Relaxed surfaces of Th2MnN3 (Immm)

Miller indices refer to the conventional cell with roughly a = 3.8 Å, b = 3.5 Å, c = 12.7 Å. A slab's termination, or an adsorbate's site, needn't be the most stable one. Unless it was free, the lattice is the bulk crystal's, which may come from another functional.

A (001) slab (4 Mn, 12 N and 8 Th atoms), relaxed in PBEsol:
24
Lattice="3.5286 0 0 0 7.4596 0 0 0 26.106" pbc="T T F"
N 0 0.003 7.828
N 0 3.733 7.828
Th 1.764 1.867 8.075
Th 1.764 5.597 8.075
Mn 0 0.003 9.887
N 0 1.868 9.852
Mn 0 3.733 9.887
N 0 5.598 9.852
Th 1.764 1.869 11.731
Th 1.764 5.599 11.731
N 0 0.002 11.954
N 0 3.732 11.954
N 1.764 1.87 14.152
N 1.764 5.599 14.152
Th 0 0.003 14.375
Th 0 3.732 14.375
Mn 1.764 1.869 16.219
Mn 1.764 5.598 16.219
N 1.764 0.004 16.254
N 1.764 3.734 16.254
Th 0 0.005 18.031
Th 0 3.734 18.031
N 1.764 1.869 18.278
N 1.764 5.598 18.278

A (013) slab (8 Mn, 24 N and 16 Th atoms), relaxed in PBEsol:
48
Lattice="7.4596 0 0 -1.8582 8.2616 0 0 0 26.5127" pbc="T T F"
N 1.868 0.074 8.282
N 5.597 0.074 8.282
Th 0.003 1.21 8.938
Th 3.732 1.21 8.938
N 0.006 3.859 9.187
N 3.736 3.859 9.187
Mn 1.871 3.78 9.367
Mn 5.6 3.78 9.367
Th 0.007 6.349 9.363
Th 3.737 6.349 9.363
N 1.873 7.597 10.515
N 5.603 7.597 10.515
N 1.869 2.152 10.614
N 5.599 2.152 10.614
Th 0.005 3.445 11.748
Th 3.735 3.445 11.748
N 0.006 5.99 11.846
N 3.736 5.99 11.846
Mn 1.871 5.957 11.85
Mn 5.601 5.957 11.85
Th 1.868 0.265 12.088
Th 5.597 0.265 12.088
N 1.872 4.453 13.228
N 5.601 4.453 13.228
N 0 1.548 13.285
N 3.73 1.548 13.285
Th 0.004 5.736 14.425
Th 3.734 5.736 14.425
Mn 0.001 0.044 14.663
N 1.865 0.011 14.666
Mn 3.73 0.044 14.663
N 5.595 0.011 14.666
Th 1.867 2.556 14.765
Th 5.597 2.556 14.765
N 0.002 3.849 15.898
N 3.732 3.849 15.898
N 1.87 6.666 15.998
N 5.6 6.666 15.998
Mn 0.001 2.221 17.146
Mn 3.731 2.221 17.146
Th 0.006 7.914 17.15
Th 3.736 7.914 17.15
N 1.866 2.142 17.326
N 5.595 2.142 17.326
Th 1.869 4.791 17.575
Th 5.599 4.791 17.575
N 0.004 5.927 18.231
N 3.734 5.927 18.231

A (110) slab (8 Mn, 24 N and 16 Th atoms, net moment 1.8 μB), relaxed in PBEsol:
48
Lattice="6.8414 0 0 -2.9954 9.5214 0 0 0 25.8731" pbc="T T F"
N 3.217 7.973 8.153
N 3.771 3.854 9.14
N 0.019 5.357 9.127
Th 4.612 6.508 9.1
Th 1.21 7.864 9.12
Mn 3.831 9.46 9.095
N 4.87 0.75 9.22
Th 2.698 1.652 9.182
Th -0.809 3.084 9.159
Mn 1.901 4.677 9.182
N -1.115 8.717 9.212
N 0.513 1.299 10.313
N 2.454 6.051 10.357
N 2.957 1.746 11.571
Mn 1.029 2.573 11.57
N -0.911 3.312 11.552
N -1.972 6.521 11.606
N 1.016 8.075 11.62
Th 5.218 0.824 11.698
Th 3.682 4.23 11.673
Th 0.272 5.607 11.664
Mn 2.95 7.291 11.66
Th -1.246 8.979 11.699
N 1.516 3.781 12.902
N 3.446 8.519 12.971
Th 2.739 1.954 14.176
Th -0.633 3.321 14.174
Mn 2.012 5.008 14.213
Th 4.69 6.693 14.209
Th 1.28 8.069 14.2
Mn 0.087 0.205 14.303
N 5 1.032 14.302
N 3.946 4.224 14.253
N 0.093 5.778 14.267
N -0.968 8.988 14.321
N 2.508 6.248 15.516
N 0.603 1.479 15.56
Th 5.26 1.126 16.691
N 3.087 2.028 16.653
N -0.765 3.583 16.661
N -1.898 6.943 16.746
Mn 3.062 7.622 16.691
N 1.191 8.445 16.733
Th -1.071 9.215 16.714
Mn 1.131 2.84 16.778
Th 3.752 4.435 16.753
Th 0.35 5.791 16.773
N 1.745 4.326 17.72

A (015) slab (12 Mn, 36 N and 24 Th atoms), relaxed in PBEsol:
72
Lattice="7.4596 0 0 -1.8582 10.8654 0 0 0 26.8525" pbc="T T F"
Th 0.006 4.818 7.938
Th 3.736 4.818 7.938
N 0.007 2.47 8.288
N 3.736 2.47 8.288
N 0.01 9.438 8.302
N 3.739 9.438 8.302
Mn 1.871 2.427 8.498
Mn 5.601 2.427 8.498
N 1.872 6.161 8.612
N 5.602 6.161 8.612
Th 1.874 10.667 8.687
Th 5.604 10.667 8.687
Th 0.008 7.716 9.769
Th 3.738 7.716 9.769
N 1.87 1.113 10.08
N 5.6 1.113 10.08
Mn 1.871 5.02 10.3
Mn 5.601 5.02 10.3
N 0.007 5.081 10.293
N 3.737 5.081 10.293
N 1.873 9.233 10.663
N 5.603 9.233 10.663
Th 0.005 2.602 10.895
Th 3.734 2.602 10.895
Th 0.009 10.492 11.955
Th 3.739 10.492 11.955
N 1.87 3.926 12.055
N 5.6 3.926 12.055
N 0.007 7.992 12.318
Mn 1.872 7.992 12.335
N 3.737 7.992 12.318
Mn 5.601 7.992 12.335
N 0.001 1.162 12.836
N 3.73 1.162 12.836
Th 0.005 5.508 12.813
Th 3.735 5.508 12.813
Th 1.867 2.493 14.04
Th 5.596 2.493 14.04
N 1.871 6.838 14.017
N 5.601 6.838 14.017
Mn 0 0.009 14.517
N 1.864 0.008 14.535
Mn 3.73 0.009 14.517
N 5.594 0.008 14.535
N 0.002 4.074 14.797
N 3.731 4.074 14.797
Th 0.004 8.374 14.898
Th 3.734 8.374 14.898
Th 1.867 5.398 15.958
Th 5.597 5.398 15.958
N 1.87 9.633 16.19
N 5.6 9.633 16.19
N 1.865 2.919 16.56
N 5.594 2.919 16.56
Mn 0 2.981 16.552
Mn 3.73 2.981 16.552
N 0.001 6.888 16.772
N 3.731 6.888 16.772
Th 1.863 0.284 17.083
Th 5.593 0.284 17.083
N -0.001 1.84 18.241
N 3.729 1.84 18.241
Th 1.869 8.199 18.165
Th 5.599 8.199 18.165
Mn 0.001 5.573 18.354
Mn 3.73 5.573 18.354
N 1.865 5.53 18.565
N 5.595 5.53 18.565
N 0.004 9.428 18.551
N 3.734 9.428 18.551
Th 1.865 3.183 18.914
Th 5.595 3.183 18.914
